Relaxed structures: amorphous Zr88Hf12 oxynitride with 16% N

A learned potential made each cell by melting and quenching, and DFT then relaxed it at 0 K.

A cell of the glass, with its volume free (Hf4N10O53Zr30), relaxed in r2SCAN+rVV10:
97
Lattice="10.5771 0 0 0 10.5771 0 0 0 10.5771" pbc="T T T"
O 2.385 6.484 -0.001
O 1.822 10.423 0.011
O 8.213 7.284 0.204
O 2.77 2.422 0.38
Zr 6.053 3.318 0.437
Zr 2.592 4.487 0.624
N 4.607 4.745 0.635
O 8.072 2.311 0.783
O 7.619 10.081 0.871
Zr 9.637 8.854 0.952
Zr 1.14 1.305 1.191
Zr 9.551 3.834 1.234
Hf 4.423 6.796 1.247
O 3.54 8.765 1.235
O 9.829 0.253 1.316
O 6.12 7.972 1.506
O 5.834 1.644 1.636
O 0.759 8.075 1.69
Zr 5.323 10.341 1.82
O 7.4 4.438 1.892
O 9.513 5.83 1.934
N 1.06 4.18 2.118
Hf 7.559 6.568 2.208
O 2.867 6.051 2.473
Zr 8.142 0.965 2.587
O 9.939 2.453 2.766
Zr 0.702 6.249 2.78
O 8.705 8.221 2.758
O 1.206 0.073 2.943
O 5.568 5.925 2.919
Zr 2.341 8.99 2.964
O 3.893 10.576 3.194
N 6.533 10.082 3.539
O 4.078 7.981 3.665
O 4.856 3.284 3.788
O 7.456 2.247 4.003
Zr 6.643 4.167 3.996
Zr 0.762 3.444 4.1
O 7.816 5.964 4.15
O 1.326 7.565 4.233
N 9.214 0.148 4.256
Hf 4.022 6.018 4.263
O 10.482 5.216 4.524
O 2.04 1.914 4.578
Zr 8.033 9.012 4.58
Zr 4.88 9.553 4.788
Zr 0.587 0.391 4.952
O 2.635 4.53 4.974
O 2.497 9.64 5.135
Zr 3.893 2.293 5.159
O 6.224 8.126 5.471
O 10.281 2.285 5.55
O 5.398 5.141 5.554
O 7.748 3.861 5.816
Zr 8.952 5.675 5.84
Zr 8.312 1.677 5.853
O 4.768 0.614 5.973
O 9.035 7.706 5.992
O 3.659 7.017 6.125
Zr 1.663 8.145 6.297
O 7.795 10.232 6.356
N 0.24 9.77 6.689
Zr 3.107 5.02 7.016
O 1.343 6.199 6.992
O 6.634 2.005 7.065
N 4.034 3.12 7.05
Zr 5.623 7.192 7.195
O 7.276 5.816 7.261
Zr 6.176 3.968 7.495
O 9.6 4.797 7.599
Zr 8.899 9.091 7.687
O 5.037 9.058 7.842
O 1.377 1.809 7.948
Zr 5.533 0.509 8.003
O 9.131 1.833 8.078
O 4.781 5.51 8.064
O 7.352 7.809 8.433
N 1.997 8.425 8.411
O 3.398 0.366 8.549
Zr 1.067 10.398 8.535
Zr 0.001 3.249 8.563
O 9.887 7.31 8.574
O 7.333 10.393 8.849
Zr 3.163 2.417 8.865
N 2.055 4.333 8.873
Hf 8.426 5.962 9.037
Zr 1.081 6.422 9.017
O 5.299 2.324 9.29
O 7.172 4.322 9.422
N 9.871 9.784 9.469
Zr 3.489 9.079 9.719
O 4.909 7.525 9.897
Zr 8.766 0.951 9.96
O 10.081 5.014 10.028
Zr 6.633 8.718 10.116
O 5.18 10.208 10.272
N 10.503 2.353 10.417

A cell of the glass, with its volume free (Hf4N10O53Zr30), relaxed in r2SCAN+rVV10:
97
Lattice="10.5552 0 0 0 10.5552 0 0 0 10.5552" pbc="T T T"
N 5.925 3.654 0.225
O 4.602 1.295 0.342
O 0.493 9.307 0.632
O 2.555 0.125 0.932
N 9.024 3.821 0.86
O 8.157 9.17 0.863
O 9.538 0.974 1.027
O 0.994 2.246 1.027
Hf 7.229 4.93 1.015
O 2.828 7.754 1.022
O 1.401 5.157 1.077
O 3.32 3.344 1.315
N 10.187 6.98 1.305
O 6.971 6.977 1.564
N 6.845 1.537 1.739
O 4.749 5.447 1.657
O 5.277 9.305 1.66
Zr 4.809 7.368 2.137
Zr 0.78 0.136 2.163
Hf 5.166 3.036 2.227
Hf 1.488 6.782 2.299
Zr 8.677 2.271 2.526
Zr 1.444 3.563 2.461
Zr 8.832 7.761 2.656
O 7.102 3.933 2.833
Zr 6.212 0.073 3.08
O 9.914 9.448 3.148
O 4.622 1.378 3.269
O 3.134 7.438 3.535
N 10.286 1.364 3.604
O 10.286 3.97 3.732
O 2.018 5.219 3.655
O 7.431 9.055 3.714
O 2.073 10.007 3.791
O 2.233 2.427 3.944
O 5.543 6.784 4.016
O 0.408 7.307 3.95
O 7.713 1.136 4.103
O 4.915 4.154 4.122
N 8.399 6.209 4.063
Zr 6.818 5.063 4.629
Zr 3.68 5.652 4.706
Zr 3.344 0.827 4.791
O 5.19 9.819 4.817
Zr 9.111 10.379 4.797
Zr 10.195 5.695 5.033
Zr 0.466 2.461 5.24
Zr 2.009 8.413 5.204
Zr 6.472 8.255 5.447
O 8.475 8.656 5.968
O 3.538 7.213 6.082
O 0.429 9.455 6.116
O 9.573 1.383 6.236
O 4.523 1.687 6.205
O 7.221 3.771 6.244
O 1.838 1.468 6.32
O 0.363 4.193 6.328
O 6.283 6.302 6.331
O 3.134 9.829 6.339
O 3.174 4.614 6.434
O 0.938 6.849 6.396
O 7.05 0.251 6.614
O 8.988 6.115 6.846
Zr 7.922 1.926 7.301
Zr 9.857 7.98 7.294
O 5.639 8.598 7.347
Zr 5.215 0.077 7.386
Zr 4.468 3.372 7.48
Zr 1.745 0.015 7.749
Zr 1.571 5 7.918
Zr 7.497 5.152 7.861
Zr 4.467 6.974 7.915
O 5.969 2.05 8.247
N 5.353 5.112 8.445
O 8.569 3.589 8.541
O 0.403 9.191 8.641
O 3.491 0.709 8.708
O 8.485 8.522 8.846
O 0.207 6.595 8.916
O 3 8.916 8.922
N 3.125 3.52 8.971
N 2.828 6.257 9.04
N 8.453 1.103 9.204
O 0.858 1.222 9.211
O 0.497 4.018 9.336
O 5.955 10.088 9.527
O 7.924 6.018 9.842
Zr 1.599 7.863 9.85
Hf 9.875 2.456 9.974
O 5.084 7.5 10.114
Zr 9.481 9.974 10.065
Zr 4.089 4.927 10.236
Zr 7.037 8.08 10.199
Zr 6.534 1.594 10.26
Zr 2.672 1.939 10.344
Zr 10.069 5.474 10.527
Zr 4.125 9.798 10.53

A cell of the glass, with its volume free (Hf4N10O53Zr30), relaxed in r2SCAN+rVV10:
97
Lattice="10.6434 0 0 0 10.6434 0 0 0 10.6434" pbc="T T T"
Zr 5.18 1.992 0.04
Zr 2.15 10.517 0.056
O 6.564 0.369 0.41
O 4.494 5.977 0.621
N 8.979 4.729 0.678
O 0.287 9.786 0.789
O 9.777 7.386 1.184
O 5.69 8.61 1.267
O 2.811 8.935 1.31
N 2.046 1.307 1.376
O 8.764 1.622 1.434
O 3.721 3.308 1.411
Hf 0.122 5.388 1.398
N 6.438 3.035 1.56
O 0.632 3.406 1.626
Zr 7.551 7.716 1.607
O 4.625 0.743 1.857
O 1.632 6.766 1.881
Zr 5.3 4.856 2.012
Zr 0.076 1.431 2.249
O 8.107 9.665 2.173
Hf 8.249 3.727 2.26
N 7.177 5.736 2.35
Zr 6.727 0.867 2.463
Zr 0.583 8.411 2.483
Zr 4.297 9.39 2.671
Zr 3.374 2.082 3.091
O 9.888 5.103 3.315
O 0.176 10.368 3.409
O 9.643 2.652 3.617
O 5.416 2.128 3.761
O 7.182 7.852 3.802
O 1.404 2.027 3.927
O 2.087 4.791 3.939
O 4.621 5.055 3.913
O 4.341 7.81 3.892
N 9.775 7.76 3.872
O 5.846 10.129 3.897
O 3.229 0.111 4.088
Zr 8.602 9.492 4.135
O 8.011 0.863 4.152
Hf 8.227 6.129 4.236
O 1.668 8.198 4.347
O 7.592 4.056 4.417
Zr 0.466 3.864 4.511
Zr 2.886 6.457 4.762
Zr 1.423 0.047 5.169
Zr 8.393 2.363 5.44
O 3.798 2.638 5.365
Zr 5.597 3.96 5.371
Zr 5.799 8.045 5.418
Zr 5.161 0.912 5.519
O 6.738 6.098 5.81
Hf 0.136 7.762 5.777
O 10.14 9.773 5.757
O 7.553 9.16 5.891
O 9.316 6.291 5.965
N 6.51 2.271 6.221
O 10.105 3.431 6.231
N 1.438 6.227 6.323
O 4.219 6.959 6.316
O 4.881 9.6 6.337
O 1.556 1.535 6.522
O 1.91 9.409 6.738
O 9.14 1.183 6.956
O 4.53 4.394 7.079
O 4.06 0.99 7.364
Zr 3.233 2.803 7.421
Zr 8.607 9.949 7.41
Zr 8.052 6.584 7.544
O 6.414 7.822 7.805
O 9.499 8.119 7.819
Zr 3.556 9.667 7.813
Zr 0.087 2.128 7.926
Zr 4.894 6.28 8.118
O 1.492 3.68 8.253
Zr 1.073 5.794 8.32
O 6.775 5.351 8.61
O 9.534 5.518 8.602
O 7.073 10.457 8.63
O 3.077 5.844 8.851
N 4.216 8.155 9.199
O 9.662 10.387 9.202
O 1.543 1.324 9.344
N 9.54 2.598 9.467
O 3.799 2.899 9.473
N 1.107 7.629 9.513
O 6.827 2.515 9.56
Zr 8.244 4.176 9.595
O 4.126 0.025 9.839
Zr 5.943 9.189 9.856
Zr 8.275 1.085 10.04
Zr 10.007 8.469 10.007
O 7.773 8.128 10.227
O 1.447 5.074 10.523
Zr 2.035 3.083 10.616
Zr 2.848 7.009 10.639

A cell of the glass, with its volume free (Hf4N10O53Zr30), relaxed in r2SCAN+rVV10:
97
Lattice="10.7687 0 0 0 10.7687 0 0 0 10.7687" pbc="T T T"
O 4.626 0.808 0.291
Zr 0.407 10.604 0.371
Zr 8.036 5.207 0.641
O 1.404 8.565 0.708
Zr 5.789 2.372 0.817
Zr 2.885 4.67 1.183
O 2.173 0.247 1.394
Zr 0.35 6.821 1.525
Zr 8.437 8.875 1.64
O 1.789 3.113 1.832
Zr 3.256 9.274 1.778
N 9.781 10.515 1.852
O 6.467 4.42 2.055
N 9.705 5.1 2.117
O 7.652 6.874 2.08
O 7.294 1.963 2.305
O 4.069 5.835 2.276
O 4.582 2.612 2.588
O 4.803 8.105 2.736
Hf 2.833 1.538 2.827
O 1.624 5.688 2.787
N 10.018 7.992 2.828
O 7.366 9.975 2.89
O 4.099 10.624 3.007
Hf 0.31 4.08 3.132
Zr 5.968 6.117 3.092
Zr 8.868 0.985 3.167
O 2.006 8.417 3.224
O 10.421 2.266 3.694
Zr 6.359 2.983 3.884
Zr 8.894 6.42 3.889
Zr 3.197 6.875 3.971
Zr 5.663 9.642 3.986
O 1.585 0.371 4.176
Zr 0.327 9.292 4.242
O 2.343 3.021 4.319
O 6.99 7.713 4.426
O 5.811 0.9 4.547
N 7.295 4.81 4.507
N 10.363 5.167 4.789
N 4.74 5.666 4.835
O 9.535 10.611 4.802
O 8.066 2.232 5.052
O 4.059 8.449 5.11
O 9.722 7.84 5.323
Zr 1.067 1.836 5.554
O 2.182 5.933 5.558
O 5.156 3.037 5.661
Zr 3.421 4.198 5.702
Hf 8.928 4.154 5.96
O 6.268 9.733 6.032
O 1.086 8.606 6.058
Zr 0.369 6.538 6.243
O 8.209 6.201 6.284
Zr 7.774 8.202 6.272
Zr 9.041 0.946 6.517
Zr 6.188 5.446 6.46
Zr 5.48 1.116 6.551
N 10.214 2.668 6.628
O 2.352 2.833 6.892
Zr 4.614 8.729 6.95
N 0.571 0.459 7.108
O 3.936 10.67 7.122
O 7.351 3.961 7.385
O 8.861 9.631 7.398
O 7.229 1.1 7.544
O 4.308 4.728 7.517
O 10.2 5.233 7.465
N 6.262 7.379 7.501
Zr 0.297 9.449 7.9
O 0.79 7.257 8.378
O 4.9 1.964 8.466
O 3.867 7.599 8.474
Hf 0.517 2.079 8.617
O 9.272 1.357 8.669
Zr 3.441 3.358 8.786
O 5.781 9.83 8.778
Zr 7.81 2.832 9.017
O 1.355 3.913 9.059
O 2.456 1.548 9.183
O 1.945 9.728 9.179
Zr 3.895 0.179 9.335
Zr 7.904 10.461 9.26
Zr 0.012 5.431 9.385
Zr 5.812 7.861 9.629
O 9.933 9.73 9.726
O 9.234 4.128 9.847
Zr 2.337 7.729 9.772
O 7.224 1.24 10.313
O 6.67 6.346 10.429
O 0.188 1.63 10.518
O 6.801 3.732 10.452
O 7.408 8.97 10.61
O 4.107 3.668 10.692
N 1.764 5.952 10.747
O 9.723 6.651 10.755
O 4.074 8.647 10.751

A cell of the glass, with its volume free (Hf4N10O53Zr30), relaxed in r2SCAN+rVV10:
97
Lattice="10.7858 0 0 0 10.7858 0 0 0 10.7858" pbc="T T T"
Zr 3.515 1.988 0.181
O 2.65 6.471 0.243
O 9.741 3.47 0.301
O 4.173 4.027 0.373
Zr 0.162 0.89 0.488
O 0.186 5.752 0.512
Zr 0.724 7.795 0.678
O 6.652 2.599 0.759
N 10.672 9.741 0.887
O 7.266 8.164 0.964
N 8.86 1.059 1.057
O 7.932 5.398 1.291
Zr 8.584 9.726 1.329
O 1.539 2.404 1.356
Hf 0.427 4.083 1.545
Zr 6.018 4.488 1.497
O 5.267 6.461 1.544
N 4.051 1.545 2.104
Hf 3.331 6.157 2.14
O 1.912 7.764 2.34
Hf 7.438 1.751 2.442
N 6.859 10.479 2.544
Zr 6.007 8.15 2.618
O 1.979 4.731 2.651
O 9.809 7.007 2.728
N 4.288 9.128 2.686
N 4.534 4.39 3.042
O 7.135 3.743 3.108
O 10.094 4.022 3.146
Zr 3.013 2.952 3.215
O 9.244 9.539 3.255
Zr 8.572 5.463 3.358
Zr 4.788 0.179 3.454
O 3.966 6.804 4.021
O 8.781 1.62 4.132
O 1.174 2.074 4.072
O 6.791 6.452 4.065
Zr 2.77 8.54 4.168
O 6.317 1.375 4.337
Hf 10.317 8.132 4.335
Zr 7.872 10.366 4.523
O 1.001 9.673 4.576
O 1.195 6.978 4.683
O 6.43 8.938 4.714
Zr 5.122 5.271 4.763
O 3.578 2.027 4.945
Zr 10.237 2.834 4.921
O 3.498 10.304 4.967
O 8.591 4.212 5.154
O 9.13 6.594 5.201
Zr 1.821 0.669 5.418
Zr 7.275 2.436 5.817
O 3.387 4.593 5.82
O 8.978 9.006 5.753
Zr 7.383 7.589 6.009
O 0.572 4.18 6.246
Zr 1.953 6.048 6.25
O 3.052 7.893 6.194
O 7.823 0.502 6.348
O 10.761 1.308 6.274
O 6.065 4.045 6.257
O 5.555 6.569 6.515
Zr 3.98 2.74 6.899
Zr 9.473 5.186 6.854
O 5.605 1.602 6.989
O 9.062 2.866 7.014
O 0.193 6.676 7.201
N 2.352 1.486 7.423
O 6.308 8.824 7.616
O 0.478 9.93 7.569
Zr 9.388 0.354 7.654
Zr 4.374 7.813 7.7
N 8.033 6.401 7.787
Zr 0.512 2.832 8.109
Zr 6.276 5.162 8.147
O 2.916 6.322 8.117
O 3.938 9.701 8.321
O 4.518 4.089 8.417
Zr 10.466 8.183 8.434
Zr 5.881 0.074 8.468
O 8.791 9.367 8.453
O 7.671 1.147 8.747
O 10.192 4.537 8.707
Zr 2.121 10.471 8.678
O 5.542 6.732 9.234
N 10.377 1.396 9.262
O 1.922 3.515 9.504
Zr 7.352 8.144 9.537
O 4.675 1.223 9.589
O 7.443 4.245 9.562
O 1.331 8.529 9.591
Zr 3.147 5.073 9.688
N 9.416 7.5 10.139
O 6.699 9.926 10.052
Zr 8.23 2.328 10.216
Zr 9.154 5.437 10.315
O 2.127 0.506 10.458

A cell of the glass, with its volume free (Hf4N10O53Zr30), relaxed in r2SCAN+rVV10:
97
Lattice="10.7571 0 0 0 10.7571 0 0 0 10.7571" pbc="T T T"
Zr 0.184 7.31 0.318
O 10.234 4.051 0.547
Zr 0.678 10.508 0.55
Zr 6.031 3.409 0.658
O 4.479 1.953 0.868
Hf 3.755 6.078 0.895
O 1.239 1.778 1.009
Zr 8.963 2.5 1.15
O 7 1.667 1.178
O 1.655 5.979 1.172
O 5.73 7.01 1.221
O 5.228 9.635 1.274
O 3.173 7.937 1.455
O 2.559 10.381 1.511
O 9.81 0.686 1.724
O 7.773 8.373 1.657
Zr 7.651 5.992 1.85
N 10.694 8.87 1.823
N 9.745 6.291 1.948
O 4.82 4.559 1.99
Hf 0.462 4.704 2.191
Zr 5.276 0.77 2.329
N 7.713 3.911 2.268
Zr 8.928 9.823 2.545
O 2.15 3.694 2.722
O 10.303 2.996 2.945
Zr 6.032 8.461 3.022
Hf 1.241 1.831 3.088
Zr 2.814 9.077 3.099
O 6.963 10.388 3.193
O 3.306 1.67 3.318
Zr 10.426 7.36 3.628
O 4.335 7.615 3.708
Zr 4.041 3.61 3.752
N 7.063 6.739 3.812
N 5.787 1.98 3.907
O 4.376 10.227 3.965
O 1.525 10.717 4.102
Zr 7.354 3.32 4.205
O 0.667 5.476 4.15
N 1.459 8.123 4.344
N 9.454 9.075 4.442
O 3.367 5.38 4.69
O 5.768 4.435 4.766
O 8.155 1.443 5.009
O 1.141 2.405 5.081
Zr 5.195 6.316 5.134
O 6.439 8.931 5.235
Zr 6.544 0.199 5.31
Zr 3.341 0.912 5.295
O 8.985 3.733 5.482
Zr 0.154 4.033 5.583
Zr 2.114 6.678 5.636
Zr 7.973 7.601 5.62
O 3.668 2.871 5.703
O 9.727 6.538 5.686
Zr 0.48 9.708 5.66
O 3.813 7.462 6.384
O 5.017 0.828 6.465
O 2.067 0.127 6.704
O 6.539 6.556 6.714
Zr 8.614 2.058 6.894
O 1.229 5.285 6.941
O 0.913 8.129 6.943
O 10.253 0.265 6.985
O 6.981 3.233 7.154
O 7.649 0.294 7.295
O 8.821 8.401 7.294
Zr 4.891 2.934 7.407
O 10.472 2.842 7.459
N 4.538 5.014 7.768
Zr 10.256 6.907 7.829
Zr 1.097 1.194 8.149
O 8.922 5.236 8.237
Zr 4.805 7.37 8.214
O 3.299 2.368 8.458
Zr 8.964 9.964 8.574
Zr 6.876 5.003 8.652
Zr 2.713 4.991 8.807
Hf 10.182 3.974 9.315
O 6.544 6.988 9.251
N 4.925 9.122 9.285
O 1.243 3.096 9.354
O 5.835 3.331 9.402
O 0.531 5.853 9.376
O 10.533 0.267 9.488
O 9.737 7.998 9.538
N 3.427 6.79 9.683
O 2.327 0.361 9.763
O 8.811 2.597 9.804
O 7.813 9.992 10.121
O 1.368 8.788 10.309
Zr 2.82 2.243 10.549
O 3.374 4.267 10.581
Zr 6.471 8.61 10.579
Zr 3.351 9.209 10.569
O 7.223 5.018 10.708
